Relaxed structures: Co3Lu on amorphous SiO2

The learned potential PET-MAD made the oxide and the electrode by melting and quenching. DFT then relaxed the atoms toward forces of 0.1 eV/Å.

A periodic stack of oxide and electrode (Co58Lu19O68Si34), relaxed in r2SCAN:
179
Lattice="10.5 0 0 0 10.5 0 0 0 25.8335" pbc="T T T"
O 8.295 3.919 0.139
O 1.72 6.371 0.13
Si 2.097 7.963 0.173
O 3.66 8.459 0.229
O 6.236 8.776 0.346
O 8.677 9.882 0.483
Si 2.621 3.232 0.663
Si 4.815 9.528 0.669
O 6.318 2.311 0.949
Si 7.617 8.893 1.185
Si 7.699 3.053 1.402
O 8.368 7.445 1.418
O 1.391 8.804 1.357
O 2.043 1.967 1.479
O 3.112 4.362 1.698
O 8.71 1.91 1.991
O 4.764 9.944 2.235
O 7.283 4.125 2.55
O 7.197 9.344 2.681
Si 1.223 9.472 2.837
O 10.252 10.191 2.76
Si 8.527 7.02 2.956
Si 1.84 1.791 3.087
Si 9.534 1.119 3.176
O 2.184 0.211 3.327
Si 3.33 4.334 3.296
O 0.311 2.074 3.532
O 9.454 5.739 3.47
Si 5.769 9.59 3.475
O 4.892 4.398 3.62
O 7.076 6.809 3.682
O 2.746 2.907 3.837
O 2.609 5.672 3.827
O 1.647 8.231 3.808
Si 6.379 3.846 3.885
O 9.364 8.021 4.003
O 6.525 2.321 4.221
O 4.956 8.383 4.203
O 8.675 0.84 4.519
O 6.156 0.008 4.704
Si 2.107 6.94 4.673
Si 9.812 6.657 4.817
O 6.865 4.69 5.198
Si 7.059 6.273 5.203
Si 7.132 1.221 5.325
O 0.747 6.444 5.443
O 3.224 7.304 5.772
Si 4.66 8.076 5.77
O 8.562 6.478 5.913
O 5.861 6.92 6.093
Lu 9.62 0.158 6.791
O 4.644 9.294 6.792
Co 7.585 1.595 7.436
Co 5.544 2.341 7.917
Lu 5.556 5.281 7.887
Lu 2.933 10.414 7.93
Co 3.421 3.198 8.168
Lu 9.08 6.714 8.192
Co 2.23 6.982 8.24
Co 9.993 2.649 8.349
Co 0.57 8.784 8.288
Lu 6.262 9.91 8.295
Co 1.186 4.396 8.435
Co 7.773 3.276 8.997
Co 4.399 7.443 9.236
Co 0.368 0.367 9.321
Co 8.619 0.808 9.305
Co 3.204 5.121 9.362
Co 8.857 9.077 9.432
Co 1.684 2.348 9.468
Co 4.198 1.572 9.645
Co 9.643 4.614 9.704
Co 6.72 7.529 9.752
Co 5.643 3.601 9.858
Co 0.767 6.447 9.865
Co 2.595 8.589 9.925
Co 7.403 5.26 10.193
Co 4.537 9.987 10.359
Co 0.42 8.636 10.566
Co 9.999 2.327 10.676
Co 5.078 5.792 10.685
Co 1.157 4.348 10.929
Co 8.859 7.215 10.982
Lu 6.779 1.625 11.25
Co 2.739 6.38 11.272
Co 6.896 9.149 11.419
Lu 2.199 0.519 11.499
Co 4.63 7.991 11.563
Lu 3.642 3.409 11.703
Lu 9.497 10.2 12.039
Co 6.841 6.751 12.068
Co 6.178 4.398 12.249
Co 0.27 6.986 12.245
Co 2.13 8.415 12.262
Lu 9.072 4.525 12.426
Co 0.787 2.649 12.556
Co 4.845 10.118 12.677
Co 4.63 6.146 13.058
Co 8.617 7.841 13.395
Co 7.034 10.484 13.503
Co 9.098 1.885 13.634
Co 5.985 8.235 13.642
Lu 1.857 5.326 13.668
Co 6.922 2.962 13.848
Co 4.976 1.631 13.864
Co 3.688 8.251 13.923
Co 2.986 0.076 14.098
Co 2.724 2.419 14.072
Co 0.734 0.809 14.193
Co 4.653 4.148 14.233
Co 9.799 6.039 14.623
Lu 0.994 8.475 14.645
Co 0.495 3.203 14.815
Lu 7.093 5.898 14.824
Co 9.185 10.208 14.818
Co 8.743 3.712 15.198
Co 7.388 8.875 15.319
Co 7.405 1.238 15.416
Lu 5.041 10.05 15.7
Co 2.917 3.998 15.756
Lu 4.018 6.471 15.884
Co 9.262 7.847 15.966
Co 9.669 1.737 16.155
Lu 5.711 3.059 16.372
Lu 2.045 1.538 16.507
Co 0.048 10.069 16.602
Lu 0.409 4.999 16.708
Lu 8.132 10.39 17.537
O 3.118 10.194 19.599
O 3.164 2.53 19.708
O 4.545 5.032 19.661
O 7.733 0.732 19.784
O 4.755 7.811 19.791
O 5.681 2.708 20.122
O 9.774 9.546 20.137
Si 4.283 3.559 20.337
Si 4.325 9.313 20.288
O 5.472 10.479 20.285
Si 2.785 1.107 20.4
Si 6.357 1.312 20.541
O 1.183 1.064 20.604
Si 4.757 6.37 20.604
Si 8.456 10.211 20.874
Si 0.24 10.409 21.185
O 6.093 6.059 21.535
O 7.374 9.221 21.543
O 3.486 6.379 21.625
O 3.613 1.107 21.823
O 3.873 9.059 21.831
O 9.409 0.561 21.913
O 3.817 3.849 21.881
O 6.976 1.568 22.022
O 1.019 9.482 22.237
Si 3.491 5.203 22.755
Si 3.979 10.349 22.812
Si 6.752 9.142 23.07
Si 6.147 6.178 23.192
O 5.545 10.246 23.296
O 8.35 3.466 23.354
O 6.044 7.764 23.418
Si 7.381 2.174 23.477
O 2.094 5.245 23.55
O 4.782 5.465 23.731
Si 1.309 9.725 23.815
O 8.12 9.248 23.922
O 2.786 10.421 23.916
O 7.451 5.696 24.03
O 5.961 2.448 24.202
O 8.191 1.219 24.494
Si 8.574 4.602 24.513
O 10.07 5.276 24.528
O 0.036 10.48 24.488
O 1.461 8.328 24.562
Si 8.944 10.34 24.789
Si 1.171 5.237 24.9
Si 5.265 1.995 25.598
O 3.894 2.836 25.6
O 1.424 3.799 25.585
O 4.819 0.439 25.709

A periodic stack of oxide and electrode (Co58Lu19O68Si34), relaxed in r2SCAN:
179
Lattice="10.5 0 0 0 10.5 0 0 0 26.5486" pbc="T T T"
O 2.9 4.723 0.483
O 5.502 9.645 0.844
O 10.345 8.811 1.042
Si 6.914 8.893 1.023
Si 4.46 0.315 1.221
Si 0.775 7.491 1.215
O 8.057 9.993 1.316
O 10.359 6.179 1.531
O 10.216 0.878 1.893
O 1.837 2.56 1.864
Si 2.652 3.989 1.919
Si 9.539 9.909 1.95
O 3.208 10.042 1.902
O 5.199 1.451 2.098
O 6.776 7.816 2.266
O 10.039 3.586 2.473
O 1.709 7.929 2.489
Si 0.401 2.185 2.565
O 4.059 3.747 2.65
Si 0.126 5.096 2.714
O 1.739 4.955 2.847
O 4.21 7.756 2.95
Si 2.974 8.818 2.925
Si 4.889 2.506 3.268
Si 5.69 8.173 3.41
O 9.344 9.405 3.488
O 5.785 9.819 3.653
O 6.248 3.124 3.89
O 10.06 5.8 4.022
O 0.592 1.788 4.135
O 3.977 1.709 4.379
O 2.896 9.581 4.371
O 7.493 5.511 4.634
O 5.927 7.924 5.04
Si 6.909 4.029 5.088
Si 8.947 6.106 5.121
Si 9.067 9.342 5.085
Si 3.436 0.391 5.171
Si 6.07 9.581 5.264
O 9.027 7.732 5.48
Si 0.566 1.213 5.65
O 8.185 3.163 5.639
O 7.611 9.951 5.586
O 10.184 10.326 5.758
O 2.145 0.884 6.04
O 4.859 10.441 6.003
O 5.738 4.192 6.21
O 9.351 5.296 6.461
O 0.004 2.36 6.692
Si 9.011 3.403 7.122
Lu 5.525 2.317 7.331
Lu 5.269 5.693 7.853
Lu 9.272 6.44 8.34
Co 2.748 8.914 8.713
Lu 1.16 3.133 8.757
Co 7.455 3.076 8.756
Co 2.929 6.602 9.12
Co 5.007 8.376 9.24
Lu 9.118 1.012 9.437
Co 9.297 4.049 9.352
Co 0.839 7.698 9.615
Co 5.257 3.386 9.727
Co 3.304 4.43 9.728
Co 6.312 1.325 9.839
Co 6.889 5.084 9.827
Co 7.02 9.663 9.804
Co 7.094 7.383 9.88
Lu 3.556 0.981 9.98
Co 9.22 8.632 10.063
Co 0.79 5.448 10.228
Co 0.964 9.94 10.258
Co 4.89 6.42 10.545
Co 3.009 8.354 10.864
Co 9.009 5.928 11.002
Co 0.771 1.504 11.38
Co 10.181 3.707 11.431
Co 1.962 3.767 11.515
Co 2.676 6.137 11.512
Lu 7.499 3.284 11.668
Co 7.34 0.442 11.795
Co 9.639 10.167 11.764
Co 6.79 6.16 11.997
Lu 5.505 8.965 11.967
Co 2.562 10.297 12.046
Co 5.213 1.411 12.09
Co 8.171 8.08 12.146
Lu 0.363 7.642 12.262
Lu 4.542 4.063 12.4
Co 2.864 1.952 12.737
Co 9.261 1.705 12.832
Co 4.524 6.69 13.066
Co 2.792 8.316 13.253
Co 0.717 2.839 13.459
Co 8.053 9.841 13.693
Lu 9.151 5.13 13.826
Co 6.984 1.652 13.896
Lu 0.751 0.078 14.033
Co 6.359 5.172 14.001
Lu 2.165 5.394 14.221
Co 6.706 7.505 14.178
Lu 4.383 0.329 14.436
Co 9.209 7.97 14.76
Co 2.488 2.409 15.008
Co 1.301 7.929 14.992
Co 9.103 2.311 15.085
Co 4.069 7.995 15.106
Co 4.861 3.15 15.211
Co 7.118 3.573 15.416
Co 4.687 5.586 15.515
Co 6.6 9.467 15.512
Co 0.497 3.697 15.569
Co 8.952 0.078 15.668
Co 7.578 6.032 15.938
Co 10.439 6.357 16.151
Co 2.471 9.756 16.216
Co 0.206 9.238 16.441
Co 3.062 4.098 16.5
Co 5.82 7.461 16.485
Co 8.973 4.367 16.606
Co 3.589 1.316 16.688
Lu 6.694 1.322 16.816
Co 4.686 9.535 16.829
Lu 0.649 1.473 16.972
Lu 2.572 6.993 17.253
Lu 8.3 8.284 17.274
Co 0.987 4.79 17.554
Lu 5.961 4.963 17.741
O 0.699 2.836 18.536
Si 0.243 5.378 19.627
O 9.036 5.264 19.887
Si 1.236 2.816 20.027
O 2.873 2.763 20.019
O 6.449 6.267 19.974
O 5.388 1.651 20.201
O 0.209 9.27 20.457
O 0.654 1.44 20.642
O 5.003 4.286 20.574
O 0.604 6.693 20.641
Si 4.299 2.831 20.681
O 0.749 4.177 20.726
Si 7.983 6.121 20.707
O 8.648 7.579 20.985
Si 10.256 7.897 21.223
Si 5.734 5.527 21.323
Si 0.482 0.069 21.402
Si 5.285 0.993 21.716
O 4.494 10.085 21.781
O 7.233 5.364 21.993
O 4.273 2.229 22.21
O 9.617 0.088 22.318
O 1.837 10.29 22.252
O 4.684 6.181 22.351
O 6.626 1.01 22.608
O 10.432 8.211 22.845
Si 3.254 9.81 22.821
O 3.235 8.231 23.165
Si 9.533 9.428 23.478
O 0.225 2.399 23.619
Si 4.252 7.072 23.655
O 8.117 8.698 23.752
O 3.594 0.166 24.14
Si 6.707 1.197 24.233
O 5.615 7.774 24.191
O 8.176 1.785 24.622
Si 9.793 1.52 24.702
O 5.415 2.069 24.713
Si 6.836 8.677 24.734
O 2.696 2.582 24.774
Si 1.148 3.057 24.845
O 3.497 6.159 24.784
O 9.984 10.374 24.751
O 6.456 10.242 24.897
Si 3.889 1.509 24.985
O 1.243 4.678 25.048
Si 2.322 5.66 25.814
O 0.135 2.272 25.933
O 7.231 8.105 26.2
O 3.828 1.07 26.52
O 1.649 7.019 26.459

A periodic stack of oxide and electrode (Co58Lu19O68Si34), relaxed in r2SCAN:
179
Lattice="10.5 0 0 0 10.5 0 0 0 26.717" pbc="T T T"
O 0.759 1.864 0.1
Si 2.709 5.309 0.124
Si 1.459 9.385 0.546
O 1.192 5.453 0.726
Si 0.155 6.711 0.79
O 5.953 8.523 1.097
O 3.704 4.565 1.202
O 1.052 7.987 1.213
Si 3.882 2.937 1.376
Si 1.204 1.563 1.637
O 1.597 10.493 1.705
O 9.445 6.614 1.87
O 2.491 2.434 2.041
O 5.103 2.413 2.322
O 6.628 0.238 2.498
Si 6.328 9.133 2.54
O 10.452 1.883 2.613
O 7.678 8.355 3.045
Si 8.838 7.25 3.233
Si 5.991 1.491 3.361
O 4.984 8.892 3.474
Si 10.339 2.448 4.122
O 10.004 4.036 4.089
O 8.232 6.014 4.102
O 10.123 7.831 4.094
O 2.756 0.064 4.234
O 7.013 2.374 4.24
O 1.7 6.079 4.372
O 5.169 0.711 4.53
Si 4.232 9.896 4.515
O 1.294 2.228 4.778
O 3.952 4.344 4.782
Si 9.075 4.979 5.006
O 9.287 1.709 5.088
Si 0.615 7.06 5.112
Si 2.904 5.498 5.299
Si 2.204 1.078 5.394
Si 7.829 2.203 5.737
O 8.123 4.037 5.917
O 10.091 5.97 5.927
O 3.672 6.746 5.947
O 3.999 9.265 6.002
O 3.475 1.927 6.088
Si 3.742 3.522 6.229
O 1.405 7.96 6.193
O 2.351 4.434 6.499
O 1.691 0.29 6.679
Si 3.093 8.023 6.85
O 4.91 3.829 7.265
Lu 6.902 4.361 7.798
Lu 3.8 0.362 7.928
Co 7.49 1.42 8.01
Lu 0.281 10.224 8.171
Lu 10.364 6.061 8.277
Co 9.606 2.538 8.534
Co 1.341 3.715 8.493
Co 7.32 7.128 8.614
Co 7.934 9.538 8.79
Co 5.677 9.024 8.854
Co 3.323 8.373 9.001
Co 4.067 4.485 9.218
Co 5.047 6.683 9.154
Co 2.49 6.244 9.352
Co 5.528 2.527 9.517
Co 2.907 2.336 9.643
Co 1.131 8.195 9.744
Co 9.381 8.101 9.942
Co 0.659 1.686 10.04
Co 7.834 3.1 9.98
Co 8.393 5.732 10.029
Co 6.459 0.416 10.123
Co 8.814 0.831 10.126
Co 2.34 0.07 10.295
Co 10.104 3.905 10.355
Co 1.933 4.336 10.634
Co 6.169 4.954 10.551
Co 4.465 9.41 10.833
Co 4.333 1.192 11.003
Lu 6.814 7.975 11.105
Co 4.081 3.507 11.439
Co 2.558 8.457 11.511
Lu 3.948 6.229 11.685
Lu 0.353 6.399 11.693
Co 1.891 2.35 11.927
Co 8.499 4.606 11.999
Lu 0.22 9.593 11.996
Co 8.071 10.18 12.081
Lu 6.471 2.582 12.24
Co 5.764 10.35 12.534
Lu 9.676 1.815 12.684
Co 0.217 4.092 12.936
Co 2.481 4.398 13.028
Co 8.75 7.783 13.076
Co 4.663 8.412 13.246
Lu 3.095 0.315 13.366
Lu 6.633 5.832 13.697
Co 2.258 7.913 13.714
Co 4.528 4.064 13.817
Co 6.928 8.854 13.956
Co 7.282 0.796 14.139
Co 8.46 3.583 14.142
Co 9.443 5.683 14.224
Co 1.835 2.51 14.39
Co 1.289 5.796 14.438
Co 9.211 9.817 14.53
Co 3.782 6.367 14.564
Co 10.498 7.743 14.553
Co 6.4 2.898 14.962
Co 5.241 0.353 15.134
Co 0.394 0.99 15.167
Co 1.259 9.441 15.31
Co 4.224 2.428 15.387
Co 2.736 4.314 15.49
Co 5.584 7.674 15.459
Co 3.606 8.948 15.467
Co 8.737 1.695 15.569
Lu 0.046 3.726 16.026
Co 7.758 4.393 16.111
Co 7.378 9.858 16.112
Lu 8.209 7.343 16.162
Lu 5.136 5.008 16.559
Lu 2.075 7.14 16.592
Lu 2.765 0.77 16.716
Co 5.299 9.378 16.99
Lu 6.565 1.693 17.32
Lu 9.856 10.224 17.569
O 7.063 2.282 19.43
O 0.172 9.567 19.421
Si 8.866 1.678 19.456
O 9.912 2.94 19.773
O 0.276 7.208 20.607
O 5.845 0.3 20.838
O 1.09 4.718 20.825
Si 0.185 8.838 20.843
Si 6.861 1.578 20.915
O 8.433 1.169 21.012
Si 0.024 3.516 21.148
Si 1.092 6.175 21.548
O 9.316 9.113 21.675
O 2.576 6.802 21.793
O 1.484 9.167 21.827
O 4.144 8.982 21.914
O 0.813 2.401 22.052
O 9.338 4.15 22.087
O 6.373 2.504 22.152
Si 5.449 9.894 22.151
Si 2.748 8.314 22.408
O 6.735 8.947 22.468
Si 8.3 9.158 22.907
O 0.378 6.016 23.011
O 5.138 0.506 23.317
Si 9.847 4.84 23.48
Si 5.738 2.016 23.572
O 8.299 0.067 23.701
Si 0.914 2.354 23.675
O 8.761 8.023 23.954
O 2.763 8.177 24.029
O 4.717 3.136 24.107
O 2.417 2.201 24.23
O 0.205 1.057 24.298
O 0.173 3.685 24.265
O 8.663 5.455 24.386
O 6.797 1.871 24.779
Si 7.707 0.592 25.113
Si 3.472 3.011 25.133
Si 8.675 6.918 25.108
O 5.03 8.267 25.328
O 2.768 4.413 25.495
Si 3.441 8.105 25.496
Si 10.406 0.857 25.865
O 6.966 9.879 25.852
O 7.35 7.219 25.99
O 8.846 1.119 26.118
O 9.985 6.93 26.057
Si 6.337 8.462 26.248
O 3.201 6.755 26.349
O 0.261 9.833 26.265
O 2.834 9.29 26.42
O 3.965 2.349 26.554

A periodic stack of oxide and electrode (Co58Lu19O68Si34), relaxed in r2SCAN:
179
Lattice="10.5 0 0 0 10.5 0 0 0 26.6622" pbc="T T T"
O 5.304 7.937 0.338
O 7.646 10.089 0.256
O 1.569 1.923 0.401
Si 0.628 3.256 0.581
O 1.336 9.797 0.575
O 1.258 4.719 0.791
O 0.774 7.246 0.925
Si 6.095 5.171 1.394
O 7.426 6.17 1.585
Si 1.502 8.524 1.56
O 4.644 5.86 1.655
Si 4.507 7.477 1.655
O 3.046 8.104 1.736
O 10.062 3.051 1.804
Si 8.127 10.174 1.773
O 9.669 0.075 1.963
O 7.863 8.766 2.53
O 7.263 0.773 2.615
O 6.52 4.39 2.811
O 5.296 8.047 2.94
O 0.85 8.9 2.996
Si 7.698 5.538 3.098
Si 0.075 10.292 3.295
Si 9.919 3.462 3.384
O 1.191 0.955 3.482
O 9.106 4.874 3.474
Si 6.764 8.189 3.544
O 0.929 3.545 4.013
Si 6.694 0.749 4.098
O 5.236 1.411 4.051
O 7.345 6.782 4.124
O 9.226 2.336 4.307
Si 1.365 2.103 4.628
O 6.478 9.564 4.553
O 9.586 10.285 4.584
O 2.903 2.168 5.058
Si 4.215 1.328 5.311
O 7.462 1.295 5.432
Si 9.323 1.121 5.56
O 4.067 10.226 5.586
O 0.487 1.62 5.922
O 5.31 7.823 6.039
Si 5.393 9.372 5.994
O 4.952 2.001 6.591
O 6.261 10.26 7.035
O 9.188 0.574 7.115
Si 6.479 1.524 7.202
Lu 5.475 6.548 7.715
Lu 0.64 0.723 8.218
Lu 4.107 2.828 8.755
Co 9.447 7.017 8.82
Lu 7.86 9.937 8.752
Co 6.47 4.35 9.032
Co 3.461 5.36 9.033
Co 1.481 6.867 9.025
Co 6.93 2.221 9.119
Co 1.452 4.367 9.437
Co 2.384 9.186 9.396
Lu 9.323 3.429 9.474
Co 0.116 8.83 9.576
Co 3.752 7.418 9.816
Co 6.393 7.756 9.849
Co 4.828 9.425 9.911
Co 7.867 5.815 10.066
Co 3.187 0.736 10.152
Co 5.488 1.009 10.532
Co 5.375 5.67 10.502
Co 1.659 2.436 10.577
Co 10.27 5.693 10.57
Co 8.697 7.903 10.826
Co 1.055 0.094 10.9
Co 7.799 1.25 10.934
Co 9.317 10.043 11.157
Co 6.827 9.517 11.549
Lu 3.135 4.811 11.648
Co 10.003 1.773 11.69
Lu 1.336 7.614 11.677
Lu 6.924 3.625 11.812
Co 0.419 3.934 11.928
Co 4.664 7.507 11.898
Co 6.827 7.014 11.957
Co 3.723 2.125 12.053
Lu 3.598 9.876 12.443
Co 5.756 1.195 12.782
Co 1.597 1.466 12.943
Co 7.997 0.603 13.101
Lu 8.939 6.225 13.089
Co 5.717 5.685 13.409
Co 0.894 5.547 13.541
Lu 10.318 9.857 13.624
Co 4.984 3.424 13.671
Lu 9.611 2.792 14.235
Lu 3.367 6.889 14.395
Lu 6.495 8.908 14.387
Co 7.265 4.376 14.527
Co 6.927 2.034 14.576
Lu 2.333 3.593 14.555
Co 0.704 7.452 14.927
Co 2.079 9.432 14.987
Lu 4.064 0.985 15.248
Co 8.548 0.34 15.507
Co 1.188 1.146 15.552
Co 9.747 5.535 15.563
Co 7.496 6.455 15.646
Co 5.376 5.452 15.722
Co 9.135 8.034 15.693
Co 5.514 3.17 15.994
Co 1.607 5.524 16.34
Co 3.849 8.796 16.303
Co 0.088 9.625 16.494
Co 6.777 1.213 16.742
Co 0.177 3.754 16.684
Co 3.628 4.22 16.812
Co 5.83 7.64 16.788
Co 7.636 9.207 16.939
Co 9.863 1.482 17.034
Co 1.782 7.837 17.005
Lu 7.832 3.879 17.093
Co 3.758 6.522 17.061
Co 2.232 2.475 17.209
Co 5.371 10.066 17.294
Co 4.576 1.907 17.665
Lu 9.71 6.626 18.057
Lu 2.477 10.34 18.054
Si 10.344 3.018 18.727
O 7.97 5.16 18.802
O 1.094 6.934 19.13
O 1.396 2.622 19.341
O 9.663 3.717 20.13
Si 8.45 4.802 20.29
Si 1.927 6.888 20.495
O 2.556 0.545 20.573
O 9.05 6.275 20.701
O 2.686 8.379 20.716
Si 1.621 1.943 20.778
O 2.928 5.595 20.754
O 9.693 8.761 20.969
O 0.167 1.211 21.059
O 7.337 4.346 21.382
Si 2.449 9.725 21.587
Si 10.104 10.246 21.57
Si 9.836 7.28 21.689
O 2.286 3.094 21.751
O 0.878 6.816 21.752
O 4.769 3.912 21.934
Si 3.226 4.473 21.914
O 8.663 0.163 22.148
O 0.982 9.769 22.326
Si 6.306 3.65 22.423
O 6.768 2.068 22.562
O 3.432 9.962 22.845
Si 8.028 1.237 23.153
O 9.224 7.121 23.18
O 2.943 5.305 23.315
O 9.23 2.246 23.637
O 6.424 4.249 23.927
O 2.293 7.974 24.063
Si 2.829 9.518 24.299
Si 3.073 6.547 24.351
O 7.713 0.361 24.484
O 4.639 6.953 24.551
Si 9.176 6.899 24.785
O 1.815 0.141 24.901
O 6.554 8.658 24.871
Si 9.388 2.367 25.245
O 8.024 5.821 25.207
Si 7.181 4.433 25.34
O 4.064 9.433 25.333
O 0.031 6.234 25.365
Si 5.134 8.223 25.43
O 9.005 8.43 25.371
Si 7.796 9.528 25.403
O 7.99 3.06 25.729
O 10.476 3.433 25.758
O 2.569 6.123 25.828
O 9.994 0.945 25.863
Si 1.056 0.567 26.283
Si 1.125 6.064 26.545
O 6.122 4.546 26.58

A periodic stack of oxide and electrode (Co58Lu19O68Si34), relaxed in r2SCAN:
179
Lattice="10.5 0 0 0 10.5 0 0 0 24.2027" pbc="T T T"
O 8.451 2.924 0.325
Si 5.967 4.977 0.434
O 4.819 9.619 0.429
O 7.423 9.98 0.43
Si 3.18 6.135 0.5
O 2.436 4.689 0.591
Si 3.53 0.089 0.749
O 4.732 5.925 0.808
Si 10.04 7.089 0.87
O 0.446 2.897 0.991
O 0.076 5.567 1.072
O 8.447 7.078 1.122
O 2.26 9.665 1.101
Si 1.088 4.346 1.412
Si 9.464 2.409 1.478
O 2.608 7.117 1.64
O 6.981 4.954 1.699
O 9.288 0.794 1.752
Si 7.778 0.122 1.874
O 0.241 8.134 1.892
O 3.79 1.142 1.953
Si 1.813 8.459 2.073
O 6.903 1.445 2.225
Si 7.725 6.255 2.336
O 9.143 3.253 2.82
O 1.438 4.182 2.985
O 7.387 9.578 3.045
O 6.59 7.117 3.051
O 5.213 3.062 3.301
Si 4.11 1.809 3.395
O 8.878 5.97 3.405
O 2.156 8.903 3.587
Si 6.418 1.974 3.676
O 4.738 8.657 3.656
Si 6.361 8.521 3.795
O 2.735 2.166 4.148
O 5.251 0.925 4.255
Si 1.614 3.335 4.341
Si 9.132 3.074 4.422
Si 3.383 8.332 4.504
O 7.71 2.238 4.645
O 0.186 2.574 4.758
O 0.458 6.149 4.831
O 2.993 6.788 4.822
Si 9.327 6.099 4.995
O 8.948 4.404 5.337
O 6.718 8.54 5.372
O 2.197 4.356 5.476
Si 1.809 6.085 5.795
O 3.512 9.13 5.916
Co 7.98 7.349 6.388
Co 0.422 1.278 7.051
Lu 5.421 8.892 7.082
Lu 1.957 9.137 7.443
Lu 3.253 4.083 7.473
Lu 8.307 4.637 7.51
Co 9.992 6.933 7.589
Co 6.165 6.248 7.954
Co 1.705 6.411 8.017
Co 9.234 10.118 7.953
Co 3.999 6.644 8.058
Co 9.546 2.344 8.506
Co 1.576 2.561 8.692
Co 7.989 7.522 8.7
Co 3.284 0.936 8.832
Lu 6.56 1.633 8.806
Co 5.791 4.213 8.96
Co 0.261 4.489 8.952
Co 0.711 0.479 9.167
Co 7.382 9.563 9.544
Co 4.755 9.823 9.526
Co 2.968 7.891 9.59
Co 4.066 2.885 9.798
Co 5.772 7.752 9.82
Lu 10.348 8.567 9.99
Co 8.916 0.734 10.063
Co 8.305 3.646 10.137
Co 6.988 5.73 10.148
Co 9.282 5.962 10.07
Co 1.246 6.173 10.367
Co 2.426 9.907 10.54
Co 0.042 2.422 10.605
Co 1.946 3.948 10.615
Lu 4.115 5.701 10.69
Co 2.277 1.642 10.847
Co 7.997 7.67 11.219
Co 5.969 3.531 11.255
Co 10.229 4.426 11.624
Co 4.163 8.586 11.575
Co 6.426 9.344 11.618
Co 0.365 0.228 11.681
Lu 4.829 0.976 11.716
Co 1.9 7.867 11.886
Co 8.632 9.94 11.962
Co 3.718 3.299 12.244
Co 10.033 6.74 12.246
Co 5.889 7.15 12.293
Lu 8.513 2.153 12.522
Lu 7.674 5.231 12.796
Co 0.045 8.841 13.114
Lu 1.204 2.35 13.182
Lu 1.838 5.405 13.15
Co 6.828 0.289 13.485
Co 4.805 4.97 13.471
Co 3.846 7.278 13.479
Lu 2.554 9.908 13.631
Co 5.972 2.847 13.745
Co 5.248 9.167 13.75
Lu 7.919 8.418 14.18
Co 10.013 0.357 14.3
Co 9.979 4.535 14.27
Co 4.693 1.011 14.512
Co 3.531 3.138 14.609
Co 10.012 6.827 14.593
Co 5.962 6.541 14.656
Co 7.865 3.547 14.921
Co 1.893 7.547 14.903
Co 9.982 2.485 15.246
Co 3.293 5.619 15.321
Co 1.52 3.789 15.451
Co 8.069 5.835 15.45
Co 0.334 9.047 15.458
Lu 7.54 1.062 15.914
Lu 4.428 8.208 16.131
Lu 5.507 4.256 16.154
Lu 1.74 1.329 16.341
Lu 0.8 5.913 16.751
O 6.467 0.787 17.693
O 8.71 1.65 18.497
Si 5.864 8.454 18.633
O 1.2 1.666 18.65
O 5.533 6.826 18.923
Si 7.114 1.446 18.972
O 3.855 2.285 19.096
O 0.812 5.717 19.186
Si 10.105 1.844 19.268
O 6.393 2.895 19.28
O 7.258 8.646 19.665
Si 2.43 1.981 19.778
O 10.021 3.383 19.828
O 5.019 9.382 19.85
O 4.583 4.703 19.917
Si 4.955 3.139 19.985
Si 0.726 4.364 20.242
Si 5.49 6.004 20.29
O 7.008 0.656 20.396
O 10.187 0.688 20.373
O 1.987 3.393 20.437
Si 1.005 6.697 20.576
O 2.51 7.197 20.626
Si 6.419 9.647 20.658
O 6.914 5.41 20.805
O 2.605 0.837 20.87
O 0.016 7.902 20.913
O 4.788 2.679 21.536
O 0.716 5.376 21.512
O 4.886 6.92 21.5
Si 3.457 7.546 21.908
Si 10.06 0.427 21.956
O 8.304 7.159 22.051
O 7.208 2.817 22.225
Si 7.74 5.671 22.172
Si 9.558 8.113 22.233
O 3.291 9.133 22.165
O 9.079 9.668 22.222
Si 2.522 0.046 22.281
O 6.287 9.388 22.27
O 8.933 4.574 22.449
O 9.665 1.881 22.539
O 0.946 10.394 22.567
Si 5.742 2.57 22.841
Si 8.623 3.053 22.932
O 2.946 6.781 23.235
O 6.738 5.657 23.408
O 5.765 1.124 23.471
O 3.129 0.844 23.554
O 10.341 7.655 23.572
Si 6.092 10.084 23.715
O 5.4 3.569 24.064
